Relaxed structures: P63/mmc Be(10-11) on I4/mmm Ca4As2O(101)

4 cells of Be(10-11) on 1 of Ca4As2O(101), with [1-210] along [010]; the film is strained by +0.2% and −1.8% in the plane and +0.0% along its normal. The learned potential PET-MAD placed the film on the substrate, for up to three pairs of terminations. DFT then relaxed up to 6 Å on each side of the interface, with the rest of the substrate held and the rest of the film rigid, and the same atoms of each slab alone.

The interface (As12Be48Ca24O6), relaxed in r2SCAN+rVV10:
90
Lattice="4.5304 0 0 -2.2652 8.0062 0 0 0 50.4" pbc="T T F"
Ca 2.259 7.585 7.493
O 2.258 0.144 7.616
Ca 2.258 2.124 8.692
As 2.264 5.038 9.172
Ca -0.002 6.9 9.582
As -0.005 1.068 10.3
Ca 0.002 3.943 11.147
Ca 2.265 6.446 11.847
O 0 6.457 11.845
Ca 2.265 0.927 12.577
As 2.265 3.751 13.41
Ca 0 5.768 14.005
As 2.265 7.785 14.6
Ca 0 2.603 15.433
O 0 5.127 16.178
Ca 2.265 5.127 16.178
Ca 0 7.651 16.922
As 2.265 2.47 17.755
Ca 0 4.486 18.35
As 2.265 6.503 18.945
Ca 0 1.321 19.778
O 0 3.845 20.523
Ca 2.265 3.845 20.523
Ca 0 6.369 21.267
As 2.265 1.188 22.101
Ca 0 3.204 22.695
As 2.265 5.221 23.29
Ca 0 0.039 24.123
O 0 2.563 24.868
Ca 2.265 2.563 24.868
Ca 0 5.088 25.613
As 0 7.912 26.446
Ca 0 1.923 27.041
As 2.26 3.93 27.605
Ca 2.258 6.781 28.399
Ca 2.257 1.25 29.258
O -0.008 1.427 29.314
Ca -0.008 3.773 29.761
As -0.012 6.631 30.5
Ca -0.017 0.726 31.636
As 2.248 2.629 31.989
Ca 2.253 5.47 31.996
Be 1.114 3.334 33.972
Be 3.373 3.335 33.966
Be -0.026 7.297 34.05
Be 2.239 7.311 34.227
Be 1.11 1.075 34.428
Be 3.37 1.078 34.432
Be -0.024 5.112 34.426
Be 2.243 5.123 34.624
Be -0.025 2.399 35.699
Be 2.241 2.397 35.758
Be -1.143 6.415 35.823
Be 1.092 6.414 35.822
Be 2.248 0.231 36.149
Be -0.02 0.229 36.19
Be -1.135 4.22 36.175
Be 1.097 4.218 36.176
Be 1.116 1.501 37.51
Be 3.373 1.499 37.508
Be 2.244 5.5 37.519
Be -0.02 5.503 37.551
Be -0.015 3.332 37.828
Be 2.253 3.33 37.84
Be -1.145 7.331 37.859
Be 1.122 7.333 37.859
Be -0.004 0.582 39.229
Be 2.261 0.582 39.229
Be -1.136 4.585 39.229
Be 1.129 4.585 39.229
Be 1.132 2.421 39.543
Be 3.397 2.421 39.543
Be -0.001 6.424 39.543
Be 2.264 6.424 39.543
Be -0.001 3.678 40.923
Be 2.264 3.678 40.923
Be -1.133 7.681 40.923
Be 1.132 7.681 40.923
Be -0.002 1.518 41.279
Be 2.264 1.518 41.279
Be -1.134 5.521 41.279
Be 1.131 5.521 41.279
Be 1.129 2.775 42.688
Be 3.394 2.775 42.688
Be -0.004 6.778 42.688
Be 2.261 6.778 42.688
Be 1.128 0.583 42.927
Be 3.393 0.583 42.927
Be -0.004 4.586 42.927
Be 2.261 4.586 42.927

The strained slab of P63/mmc Be(10-11) alone (Be48), relaxed in r2SCAN+rVV10:
48
Lattice="4.5304 0 0 -2.2652 8.0062 0 0 0 22.4" pbc="T T F"
Be 1.103 3.312 6.801
Be 3.368 3.313 6.801
Be -0.03 7.316 6.801
Be 2.235 7.316 6.801
Be 1.102 1.113 7.036
Be 3.367 1.113 7.036
Be -0.031 5.116 7.036
Be 2.235 5.116 7.036
Be -0.032 2.375 8.441
Be 2.233 2.375 8.441
Be -1.164 6.378 8.441
Be 1.101 6.378 8.441
Be -0.032 0.217 8.808
Be 2.233 0.217 8.808
Be -1.165 4.22 8.808
Be 1.1 4.22 8.808
Be 1.098 1.478 10.184
Be 3.364 1.478 10.184
Be -0.034 5.481 10.184
Be 2.231 5.481 10.184
Be -0.03 3.318 10.511
Be 2.235 3.318 10.511
Be -1.163 7.321 10.511
Be 1.102 7.321 10.511
Be -0.031 0.563 11.893
Be 2.235 0.563 11.893
Be -1.163 4.566 11.893
Be 1.102 4.566 11.893
Be 1.105 2.403 12.207
Be 3.37 2.403 12.207
Be -0.028 6.406 12.207
Be 2.238 6.406 12.207
Be -0.028 3.66 13.587
Be 2.238 3.66 13.587
Be -1.16 7.663 13.587
Be 1.105 7.663 13.587
Be -0.028 1.5 13.943
Be 2.237 1.5 13.943
Be -1.161 5.503 13.943
Be 1.104 5.503 13.943
Be 1.102 2.757 15.352
Be 3.367 2.757 15.352
Be -0.031 6.76 15.352
Be 2.234 6.76 15.352
Be 1.101 0.565 15.591
Be 3.366 0.565 15.591
Be -0.031 4.568 15.591
Be 2.234 4.568 15.591

The interface (As12Be48Ca24O6), relaxed in r2SCAN+rVV10:
90
Lattice="4.5304 0 0 -2.2652 8.0062 0 0 0 50.4" pbc="T T F"
Ca 2.25 2.247 7.33
As 2.267 4.89 7.881
Ca 0.001 6.726 8.001
As -0.011 0.967 8.672
Ca -0.001 3.835 9.753
Ca 2.265 6.386 10.345
O -0.001 6.451 10.316
Ca 2.266 0.828 11.058
As 2.265 3.701 11.973
Ca 0 5.768 12.509
As 2.265 7.785 13.103
Ca 0 2.603 13.937
O 0 5.127 14.681
Ca 2.265 5.127 14.681
Ca 0 7.651 15.426
As 2.265 2.47 16.259
Ca 0 4.486 16.854
As 2.265 6.503 17.449
Ca 0 1.321 18.282
O 0 3.845 19.026
Ca 2.265 3.845 19.026
Ca 0 6.369 19.771
As 2.265 1.188 20.604
Ca 0 3.204 21.199
As 2.265 5.221 21.794
Ca 0 0.039 22.627
O 0 2.563 23.372
Ca 2.265 2.563 23.372
Ca 0 5.088 24.116
As 0 7.912 24.949
Ca 0 1.923 25.544
As 2.265 3.939 26.139
Ca 2.265 6.764 26.972
O -0.003 1.119 27.671
Ca 2.262 1.249 27.681
Ca -0.005 3.861 28.431
As -0.004 6.663 29.4
Ca -0.007 0.74 29.896
As 2.257 2.759 30.209
Ca 2.261 5.515 31.149
Ca 2.255 0.496 32.026
O 2.252 7.727 32.098
Be 2.244 7.288 33.574
Be 1.131 3.23 34.252
Be 3.404 3.227 34.259
Be -1.135 5.433 34.471
Be 1.132 5.444 34.491
Be -0.029 7.27 34.5
Be 0.012 1.453 34.642
Be 2.278 1.429 34.679
Be 0.002 4.175 35.929
Be 2.275 4.205 35.935
Be 1.16 0.211 36.044
Be 3.393 0.197 36.027
Be 2.293 6.368 36.211
Be 3.414 2.366 36.35
Be 0.016 6.337 36.318
Be 1.152 2.367 36.356
Be 0.017 1.091 37.716
Be -1.121 5.096 37.7
Be 1.152 5.092 37.697
Be 2.283 1.107 37.75
Be 0.014 3.26 38.042
Be 2.284 3.271 38.037
Be -1.127 7.261 38.033
Be 1.156 7.264 38.033
Be 1.146 2.015 39.426
Be 3.411 2.015 39.426
Be 0.013 6.018 39.426
Be 2.278 6.018 39.426
Be 0.016 0.175 39.74
Be 2.281 0.175 39.74
Be -1.116 4.178 39.74
Be 1.149 4.178 39.74
Be 0.016 2.921 41.121
Be 2.281 2.921 41.121
Be -1.116 6.924 41.121
Be 1.149 6.924 41.121
Be 1.148 1.078 41.476
Be 3.413 1.078 41.476
Be 0.015 5.081 41.476
Be 2.281 5.081 41.476
Be 1.146 3.824 42.885
Be 3.411 3.824 42.885
Be 0.013 7.827 42.885
Be 2.278 7.827 42.885
Be 0.013 2.013 43.124
Be 2.278 2.013 43.124
Be -1.12 6.016 43.124
Be 1.145 6.016 43.124
